Relaxed structures from a DFT study of Al on Si's site at the stacking fault on (110) in MoSi2 (I4/mmm)

They can include metastable forms and reference structures, such as a clean host or a free molecule. Learned potentials proposed many of the starting structures, and made any amorphous part.

A guest at one site (AlMo44Si87), relaxed in r2SCAN:
132
Lattice="9.035 0 0 4.4965 7.8366 0 -2.2587 0 24.8242" pbc="T T T"
Si 1.114 0.645 1.176
Si 5.632 0.645 1.176
Mo 3.382 1.958 1.173
Mo 7.9 1.958 1.173
Si 5.65 3.272 1.176
Si 10.168 3.272 1.176
Si 3.362 4.563 1.177
Si 7.88 4.563 1.176
Mo 5.631 5.877 1.173
Mo 10.148 5.877 1.173
Si 7.899 7.19 1.176
Si 12.416 7.19 1.175
Si 2.268 1.312 3.44
Si 6.786 1.312 3.441
Si 4.497 2.603 3.44
Si 9.014 2.603 3.441
Mo 2.248 3.916 3.435
Mo 6.765 3.917 3.434
Si 4.517 5.231 3.441
Si 9.033 5.23 3.44
Si 6.745 6.521 3.441
Si 11.262 6.521 3.439
Mo 4.496 7.835 3.434
Mo 9.013 7.836 3.435
Si 1.113 0.643 5.701
Si 5.63 0.64 5.702
Mo 3.382 1.957 5.702
Mo 7.9 1.959 5.698
Si 5.653 3.273 5.703
Si 10.168 3.271 5.707
Si 3.36 4.561 5.704
Si 7.877 4.561 5.705
Mo 5.631 5.874 5.698
Mo 10.146 5.873 5.696
Si 7.899 7.188 5.707
Si 12.416 7.189 5.704
Mo 4.476 7.823 7.934
Si 2.28 1.311 7.968
Si 6.783 1.311 7.962
Si 4.498 2.606 7.965
Si 9.015 2.594 7.98
Mo 2.246 3.92 7.97
Mo 6.768 3.919 7.959
Si 4.52 5.224 7.966
Si 9.035 5.226 7.963
Si 6.732 6.534 7.982
Si 11.26 6.522 7.962
Mo 9.018 7.828 7.964
Al 1.144 0.647 10.202
Si 5.663 0.647 10.216
Mo 3.418 1.976 10.212
Mo 7.867 1.977 10.216
Si 1.108 3.259 10.221
Si 5.629 3.267 10.218
Si 3.396 4.562 10.216
Si 7.911 4.562 10.217
Mo 5.634 5.839 10.227
Mo 10.153 5.875 10.216
Si 3.364 7.191 10.208
Si 7.876 7.186 10.216
Si 7.933 0.65 12.416
Si 3.387 0.651 12.414
Mo 5.642 1.957 12.445
Si 3.363 3.275 12.431
Si 7.882 3.275 12.437
Si 5.657 4.559 12.436
Si 10.17 4.566 12.432
Mo 3.367 5.879 12.433
Mo 7.9 5.874 12.439
Si 5.612 7.19 12.425
Si 10.129 7.194 12.432
Mo 1.123 1.979 12.466
Mo 2.258 0.001 14.678
Mo 6.778 0.002 14.681
Si 0.01 1.313 14.683
Si 4.529 1.312 14.678
Si 2.236 2.613 14.686
Si 6.754 2.608 14.684
Mo 4.509 3.923 14.679
Mo 9.025 3.924 14.687
Si 2.261 5.234 14.681
Si 6.78 5.232 14.682
Si 4.484 6.529 14.677
Si 9.002 6.529 14.681
Si -1.146 0.646 16.945
Si 3.371 0.647 16.943
Mo 1.125 1.961 16.946
Mo 5.641 1.962 16.945
Si 3.394 3.276 16.945
Si 7.912 3.277 16.945
Si 1.102 4.566 16.945
Si 5.62 4.566 16.944
Mo 3.373 5.879 16.946
Mo 7.889 5.881 16.947
Si 5.642 7.195 16.942
Si 10.16 7.195 16.942
Mo 2.258 0.002 19.21
Mo 6.776 0.002 19.209
Si 0.01 1.316 19.208
Si 4.527 1.316 19.208
Si 2.238 2.606 19.208
Si 6.755 2.606 19.208
Mo 4.507 3.92 19.21
Mo 9.024 3.92 19.21
Si 2.258 5.234 19.207
Si 6.775 5.234 19.208
Si 4.486 6.524 19.208
Si 9.003 6.525 19.208
Si -1.144 0.647 21.472
Si 3.373 0.647 21.472
Mo 1.124 1.96 21.472
Mo 5.641 1.96 21.472
Si 3.392 3.274 21.472
Si 7.909 3.274 21.472
Si 1.104 4.565 21.472
Si 5.621 4.565 21.472
Mo 3.372 5.878 21.472
Mo 7.89 5.878 21.472
Si 5.64 7.192 21.472
Si 10.158 7.192 21.472
Mo 2.258 0 23.735
Mo 6.776 0 23.735
Si 0.009 1.314 23.736
Si 4.526 1.314 23.736
Si 2.238 2.605 23.736
Si 6.756 2.605 23.736
Mo 4.506 3.918 23.735
Mo 9.024 3.918 23.735
Si 2.257 5.232 23.736
Si 6.775 5.232 23.736
Si 4.487 6.523 23.736
Si 9.004 6.523 23.736

A guest at one site (AlMo44Si87), relaxed in r2SCAN:
132
Lattice="9.035 0 0 4.4965 7.8366 0 -2.2587 0 24.8242" pbc="T T T"
Si 1.115 0.645 1.176
Si 5.632 0.645 1.177
Mo 3.383 1.959 1.169
Mo 7.9 1.959 1.17
Si 5.651 3.272 1.176
Si 10.169 3.272 1.178
Si 3.363 4.564 1.177
Si 7.881 4.564 1.176
Mo 5.632 5.876 1.171
Mo 10.149 5.877 1.169
Si 7.9 7.191 1.178
Si 12.416 7.19 1.177
Si 2.268 1.313 3.442
Si 6.786 1.311 3.444
Si 4.498 2.604 3.438
Si 9.016 2.603 3.44
Mo 2.248 3.92 3.432
Mo 6.766 3.918 3.436
Si 4.515 5.232 3.444
Si 9.036 5.233 3.441
Si 6.745 6.523 3.44
Si 11.263 6.522 3.443
Mo 4.495 7.835 3.43
Mo 9.016 7.835 3.432
Si 1.114 0.644 5.703
Si 5.621 0.656 5.719
Mo 3.364 1.948 5.67
Mo 7.904 1.956 5.699
Si 5.66 3.277 5.707
Si 10.168 3.274 5.703
Si 3.367 4.548 5.72
Si 7.883 4.565 5.705
Mo 5.632 5.881 5.699
Mo 10.153 5.88 5.697
Si 7.901 7.189 5.703
Si 12.418 7.191 5.701
Mo 0.007 0.003 7.975
Si 2.296 1.324 7.965
Si 6.797 1.316 7.965
Al 4.516 2.616 7.959
Si 9.018 2.607 7.966
Mo 2.216 3.937 7.977
Mo 6.796 3.936 7.979
Si 4.53 5.229 7.968
Si 9.041 5.232 7.966
Si 6.745 6.529 7.966
Si 11.265 6.526 7.966
Mo 9.012 7.795 7.976
Si 1.145 0.648 10.215
Si 5.652 0.659 10.2
Mo 7.906 1.955 10.226
Si 1.103 3.269 10.219
Si 5.621 3.273 10.211
Si 3.399 4.554 10.2
Si 7.918 4.564 10.216
Mo 5.628 5.883 10.228
Mo 10.153 5.879 10.23
Si 3.35 7.189 10.217
Si 7.866 7.19 10.215
Mo 3.367 1.949 10.258
Si 3.403 0.641 12.435
Si 7.919 0.645 12.43
Mo 1.117 1.96 12.443
Mo 5.642 1.959 12.435
Si 3.357 3.279 12.431
Si 7.88 3.271 12.431
Si 5.65 4.562 12.428
Si 10.168 4.564 12.431
Mo 3.371 5.877 12.437
Mo 7.888 5.875 12.435
Si 5.606 7.192 12.43
Si 10.128 7.195 12.425
Mo 2.258 0 14.675
Mo 6.774 0 14.676
Si 0.01 1.312 14.681
Si 4.529 1.312 14.68
Si 2.234 2.608 14.681
Si 6.751 2.607 14.68
Mo 4.506 3.919 14.675
Mo 9.023 3.919 14.677
Si 2.259 5.231 14.681
Si 6.777 5.23 14.68
Si 4.482 6.525 14.68
Si 9.001 6.525 14.68
Si -1.148 0.644 16.943
Si 3.37 0.645 16.943
Mo 1.123 1.959 16.942
Mo 5.641 1.96 16.942
Si 3.393 3.274 16.943
Si 7.911 3.274 16.944
Si 1.101 4.563 16.944
Si 5.618 4.563 16.943
Mo 3.371 5.878 16.942
Mo 7.888 5.878 16.942
Si 5.641 7.192 16.944
Si 10.159 7.192 16.944
Mo 2.258 0 19.206
Mo 6.775 0 19.206
Si 0.009 1.314 19.208
Si 4.527 1.314 19.208
Si 2.237 2.604 19.208
Si 6.755 2.604 19.208
Mo 4.506 3.918 19.206
Mo 9.024 3.918 19.206
Si 2.258 5.232 19.208
Si 6.775 5.232 19.207
Si 4.485 6.523 19.208
Si 9.003 6.523 19.208
Si -1.145 0.645 21.472
Si 3.373 0.646 21.472
Mo 1.124 1.959 21.469
Mo 5.641 1.959 21.469
Si 3.392 3.273 21.472
Si 7.909 3.273 21.472
Si 1.104 4.564 21.472
Si 5.621 4.564 21.472
Mo 3.372 5.877 21.469
Mo 7.889 5.877 21.469
Si 5.64 7.191 21.472
Si 10.157 7.191 21.472
Mo 2.259 0 23.732
Mo 6.776 0 23.732
Si 0.009 1.313 23.736
Si 4.527 1.313 23.736
Si 2.238 2.604 23.737
Si 6.756 2.604 23.737
Mo 4.507 3.918 23.732
Mo 9.024 3.918 23.732
Si 2.257 5.231 23.736
Si 6.775 5.232 23.737
Si 4.487 6.523 23.737
Si 9.004 6.523 23.736

A guest at one site (AlMo44Si87), relaxed in r2SCAN:
132
Lattice="9.035 0 0 4.4965 7.8366 0 -2.2587 0 24.8242" pbc="T T T"
Si 1.115 0.645 1.174
Si 5.633 0.644 1.176
Mo 3.383 1.959 1.171
Mo 7.9 1.961 1.167
Si 5.652 3.273 1.177
Si 10.166 3.272 1.18
Si 3.363 4.564 1.176
Si 7.88 4.563 1.179
Mo 5.633 5.875 1.167
Mo 10.147 5.876 1.165
Si 7.898 7.188 1.18
Si 12.416 7.19 1.179
Si 2.275 1.317 3.444
Si 6.784 1.314 3.439
Si 4.501 2.606 3.441
Mo 2.248 3.922 3.433
Mo 6.77 3.92 3.43
Si 4.517 5.229 3.439
Si 9.033 5.231 3.438
Si 11.264 6.522 3.44
Mo 4.477 7.825 3.404
Mo 9.018 7.833 3.433
Si 9.02 2.589 3.456
Si 6.735 6.533 3.456
Si 5.636 0.644 5.703
Al 1.134 0.656 5.706
Mo 3.414 1.976 5.709
Mo 7.867 1.977 5.709
Si 5.657 3.275 5.704
Si 10.18 3.273 5.704
Si 3.364 4.566 5.703
Si 7.882 4.564 5.703
Mo 5.63 5.838 5.71
Mo 10.154 5.88 5.709
Si 7.906 7.199 5.703
Si 12.442 7.204 5.704
Si 2.278 1.314 7.963
Si 6.786 1.311 7.967
Si 4.499 2.609 7.967
Si 9.016 2.592 7.952
Mo 2.248 3.921 7.987
Mo 6.77 3.919 7.991
Si 4.518 5.227 7.968
Si 9.036 5.228 7.968
Si 6.733 6.534 7.952
Si 11.26 6.524 7.967
Mo 4.475 7.824 8.019
Mo 9.016 7.834 7.987
Si 1.148 0.646 10.218
Si 5.664 0.645 10.216
Mo 3.383 1.959 10.224
Mo 7.899 1.961 10.229
Si 1.099 3.271 10.21
Si 5.621 3.272 10.215
Si 3.395 4.565 10.216
Si 7.911 4.565 10.214
Mo 5.635 5.875 10.228
Mo 10.147 5.877 10.229
Si 3.348 7.19 10.211
Si 7.866 7.187 10.211
Si 3.403 0.645 12.429
Si 7.921 0.645 12.428
Mo 1.124 1.959 12.433
Mo 5.64 1.959 12.434
Si 3.361 3.272 12.43
Si 7.878 3.274 12.429
Si 5.652 4.564 12.43
Si 10.169 4.562 12.429
Mo 3.372 5.877 12.433
Mo 7.889 5.878 12.435
Si 5.61 7.19 12.43
Si 10.126 7.191 12.43
Mo 2.258 0.001 14.673
Mo 6.776 0.001 14.673
Si 0.012 1.312 14.679
Si 4.529 1.312 14.68
Si 2.235 2.607 14.68
Si 6.753 2.607 14.68
Mo 4.506 3.919 14.673
Mo 9.024 3.919 14.673
Si 2.26 5.23 14.68
Si 6.777 5.23 14.68
Si 4.483 6.526 14.68
Si 9.001 6.526 14.68
Si -1.147 0.645 16.943
Si 3.37 0.645 16.943
Mo 1.123 1.96 16.939
Mo 5.641 1.96 16.939
Si 3.393 3.275 16.944
Si 7.911 3.275 16.943
Si 1.101 4.563 16.943
Si 5.619 4.563 16.943
Mo 3.371 5.878 16.939
Mo 7.889 5.878 16.939
Si 5.642 7.193 16.943
Si 10.159 7.193 16.943
Mo 2.258 0 19.204
Mo 6.775 0.001 19.204
Si 0.009 1.315 19.207
Si 4.527 1.315 19.208
Si 2.237 2.605 19.208
Si 6.755 2.605 19.208
Mo 4.506 3.919 19.204
Mo 9.024 3.919 19.204
Si 2.258 5.233 19.207
Si 6.775 5.233 19.207
Si 4.485 6.523 19.208
Si 9.003 6.523 19.208
Si -1.145 0.646 21.472
Si 3.373 0.646 21.472
Mo 1.124 1.959 21.467
Mo 5.641 1.959 21.467
Si 3.392 3.273 21.472
Si 7.909 3.273 21.472
Si 1.104 4.564 21.472
Si 5.621 4.564 21.472
Mo 3.372 5.878 21.467
Mo 7.889 5.878 21.467
Si 5.64 7.191 21.472
Si 10.158 7.191 21.471
Mo 2.258 0 23.73
Mo 6.776 0 23.728
Si 0.009 1.313 23.736
Si 4.527 1.313 23.738
Si 2.239 2.605 23.736
Si 6.756 2.605 23.737
Mo 4.507 3.918 23.728
Mo 9.025 3.917 23.73
Si 2.258 5.232 23.738
Si 6.774 5.231 23.737
Si 4.487 6.523 23.737
Si 9.004 6.523 23.736

A guest at one site (AlMo44Si87), relaxed in r2SCAN:
132
Lattice="9.035 0 0 4.4965 7.8366 0 -2.2587 0 24.8242" pbc="T T T"
Si 5.637 0.645 1.176
Al 1.135 0.656 1.176
Mo 3.413 1.976 1.177
Mo 7.866 1.977 1.177
Si 5.655 3.274 1.176
Si 10.178 3.272 1.176
Si 3.366 4.567 1.176
Si 7.884 4.565 1.176
Mo 5.63 5.837 1.177
Mo 10.155 5.88 1.177
Si 7.904 7.198 1.176
Si 12.439 7.203 1.176
Si 2.275 1.316 3.436
Si 6.784 1.313 3.44
Si 4.501 2.606 3.439
Si 9.02 2.589 3.424
Si 4.517 5.229 3.44
Si 9.034 5.23 3.442
Si 6.735 6.533 3.424
Si 11.263 6.522 3.44
Mo 2.248 3.921 3.451
Mo 6.77 3.92 3.455
Mo 4.477 7.824 3.481
Mo 9.018 7.833 3.451
Si 1.113 0.644 5.705
Si 5.631 0.642 5.703
Mo 3.383 1.958 5.715
Mo 7.9 1.961 5.719
Si 5.654 3.274 5.702
Si 10.168 3.273 5.699
Si 3.361 4.563 5.703
Si 7.878 4.561 5.701
Mo 5.633 5.875 5.719
Mo 10.147 5.875 5.72
Si 7.9 7.189 5.699
Si 12.418 7.191 5.701
Mo 4.517 0 7.984
Si 2.271 1.311 7.966
Si 6.789 1.311 7.965
Si 4.495 2.606 7.966
Si 9.012 2.606 7.965
Mo 2.248 3.917 7.984
Mo 6.766 3.917 7.985
Si 4.52 5.23 7.965
Si 9.036 5.229 7.965
Si 6.743 6.524 7.965
Si 11.26 6.524 7.966
Mo 4.496 7.836 7.985
Si 1.145 0.646 10.216
Si 5.663 0.647 10.215
Mo 3.383 1.959 10.222
Mo 7.9 1.959 10.222
Si 1.102 3.271 10.215
Si 5.62 3.272 10.215
Si 3.394 4.565 10.215
Si 7.911 4.565 10.216
Mo 5.631 5.877 10.222
Mo 10.148 5.877 10.222
Si 3.35 7.19 10.216
Si 7.868 7.19 10.215
Si 3.403 0.646 12.431
Si 7.921 0.646 12.431
Mo 1.123 1.959 12.43
Mo 5.641 1.959 12.43
Si 3.361 3.272 12.43
Si 7.878 3.272 12.43
Si 5.652 4.565 12.431
Si 10.169 4.565 12.431
Mo 3.371 5.878 12.43
Mo 7.889 5.878 12.43
Si 5.609 7.191 12.43
Si 10.126 7.191 12.43
Mo 2.258 0.001 14.668
Mo 6.776 0.001 14.668
Si 0.011 1.312 14.681
Si 4.529 1.312 14.681
Si 2.235 2.608 14.681
Si 6.753 2.607 14.681
Mo 4.506 3.919 14.668
Mo 9.024 3.919 14.668
Si 2.26 5.231 14.681
Si 6.777 5.231 14.681
Si 4.483 6.526 14.681
Si 9.001 6.526 14.681
Si -1.147 0.645 16.945
Si 3.37 0.645 16.945
Mo 1.123 1.96 16.935
Mo 5.641 1.96 16.935
Si 3.393 3.275 16.945
Si 7.911 3.275 16.944
Si 1.101 4.563 16.945
Si 5.619 4.563 16.944
Mo 3.371 5.878 16.935
Mo 7.889 5.878 16.935
Si 5.642 7.193 16.944
Si 10.159 7.193 16.944
Mo 2.258 0.001 19.199
Mo 6.775 0 19.198
Si 0.01 1.315 19.208
Si 4.527 1.315 19.209
Si 2.238 2.605 19.208
Si 6.755 2.605 19.209
Mo 4.506 3.919 19.198
Mo 9.024 3.918 19.199
Si 2.258 5.233 19.209
Si 6.775 5.232 19.209
Si 4.486 6.523 19.209
Si 9.003 6.523 19.208
Si -1.144 0.646 21.469
Si 3.374 0.645 21.471
Mo 1.124 1.959 21.465
Mo 5.641 1.962 21.461
Si 3.393 3.273 21.472
Si 7.907 3.273 21.476
Si 1.103 4.565 21.472
Si 5.621 4.564 21.474
Mo 3.374 5.876 21.461
Mo 7.888 5.877 21.459
Si 5.639 7.189 21.476
Si 10.157 7.191 21.474
Si 0.015 1.317 23.739
Si 4.524 1.314 23.735
Si 2.243 2.607 23.736
Mo 4.511 3.92 23.723
Mo 9.024 3.922 23.726
Si 2.257 5.229 23.735
Si 6.774 5.231 23.734
Si 9.005 6.523 23.735
Mo 6.759 7.834 23.726
Mo 11.253 7.825 23.697
Si 6.761 2.59 23.752
Si 4.477 6.534 23.752

A guest at one site (AlMo44Si87), relaxed in r2SCAN:
132
Lattice="9.035 0 0 4.4965 7.8366 0 -2.2587 0 24.8242" pbc="T T T"
Si 1.115 0.645 1.176
Si 5.622 0.656 1.16
Mo 3.363 1.947 1.216
Mo 7.904 1.956 1.186
Si 5.657 3.275 1.172
Si 10.166 3.272 1.176
Si 3.368 4.548 1.16
Si 7.885 4.566 1.175
Mo 5.631 5.881 1.186
Mo 10.153 5.879 1.189
Si 7.898 7.188 1.176
Si 12.415 7.189 1.178
Si 2.268 1.313 3.437
Si 6.785 1.311 3.435
Si 4.497 2.604 3.442
Si 9.015 2.603 3.44
Mo 6.766 3.918 3.448
Si 4.515 5.231 3.435
Si 9.036 5.232 3.439
Si 6.745 6.523 3.44
Si 11.262 6.522 3.437
Mo 2.248 3.92 3.452
Mo 4.495 7.835 3.453
Mo 9.016 7.834 3.452
Si 1.113 0.643 5.703
Si 5.63 0.643 5.702
Mo 3.383 1.958 5.716
Mo 7.9 1.959 5.715
Si 5.653 3.273 5.703
Si 10.171 3.273 5.702
Si 3.361 4.562 5.702
Si 7.879 4.562 5.703
Mo 5.632 5.876 5.715
Mo 10.149 5.877 5.716
Si 7.902 7.192 5.702
Si 12.418 7.191 5.702
Si 2.271 1.311 7.966
Si 6.788 1.311 7.966
Si 4.495 2.606 7.966
Si 9.012 2.606 7.966
Mo 2.248 3.917 7.981
Mo 6.765 3.917 7.981
Si 4.519 5.229 7.966
Si 9.037 5.229 7.966
Si 6.743 6.524 7.966
Si 11.26 6.524 7.966
Mo 4.496 7.836 7.981
Mo 9.014 7.836 7.981
Si 1.145 0.646 10.216
Si 5.663 0.646 10.216
Mo 3.383 1.959 10.22
Mo 7.9 1.959 10.22
Si 1.102 3.272 10.215
Si 5.62 3.272 10.216
Si 3.394 4.564 10.216
Si 7.911 4.564 10.216
Mo 5.631 5.877 10.22
Mo 10.148 5.877 10.22
Si 3.351 7.19 10.216
Si 7.868 7.19 10.216
Si 3.404 0.647 12.431
Si 7.921 0.647 12.431
Mo 1.123 1.959 12.427
Mo 5.641 1.959 12.427
Si 3.361 3.272 12.431
Si 7.878 3.272 12.431
Si 5.652 4.565 12.432
Si 10.169 4.565 12.431
Mo 3.371 5.878 12.427
Mo 7.889 5.878 12.427
Si 5.609 7.19 12.431
Si 10.126 7.19 12.431
Mo 2.258 0.001 14.666
Mo 6.776 0.001 14.666
Si 0.011 1.312 14.681
Si 4.529 1.312 14.681
Si 2.235 2.607 14.682
Si 6.753 2.607 14.682
Mo 4.506 3.919 14.666
Mo 9.024 3.919 14.666
Si 2.26 5.23 14.681
Si 6.777 5.231 14.681
Si 4.483 6.526 14.682
Si 9.001 6.526 14.681
Si -1.147 0.645 16.944
Si 3.371 0.645 16.945
Mo 1.123 1.96 16.931
Mo 5.64 1.96 16.932
Si 3.394 3.275 16.945
Si 7.912 3.275 16.946
Si 1.101 4.563 16.945
Si 5.619 4.564 16.944
Mo 3.372 5.877 16.932
Mo 7.889 5.878 16.931
Si 5.642 7.193 16.946
Si 10.159 7.193 16.945
Mo 6.774 -0.001 19.194
Si 0.009 1.314 19.21
Si 4.526 1.312 19.212
Si 2.238 2.605 19.205
Si 6.755 2.604 19.208
Mo 4.506 3.919 19.199
Mo 9.023 3.921 19.195
Si 2.255 5.233 19.212
Si 6.776 5.233 19.208
Si 4.485 6.524 19.208
Si 9.003 6.523 19.21
Mo 6.757 7.835 19.195
Mo 1.104 1.948 21.432
Si -1.144 0.646 21.471
Si 3.363 0.657 21.488
Mo 5.645 1.957 21.461
Si 3.398 3.276 21.475
Si 7.907 3.273 21.471
Si 1.109 4.549 21.488
Si 5.626 4.566 21.472
Mo 3.372 5.882 21.461
Mo 7.894 5.88 21.458
Si 5.639 7.189 21.471
Si 10.156 7.19 21.469
Mo 6.782 0.003 23.736
Si 0.031 1.326 23.736
Si 4.532 1.32 23.736
Al 2.259 2.616 23.736
Si 6.761 2.605 23.736
Mo 4.537 3.935 23.736
Mo 8.99 3.937 23.736
Si 2.266 5.232 23.736
Si 6.779 5.234 23.736
Si 4.49 6.527 23.736
Si 9.008 6.525 23.736
Mo 6.754 7.797 23.736
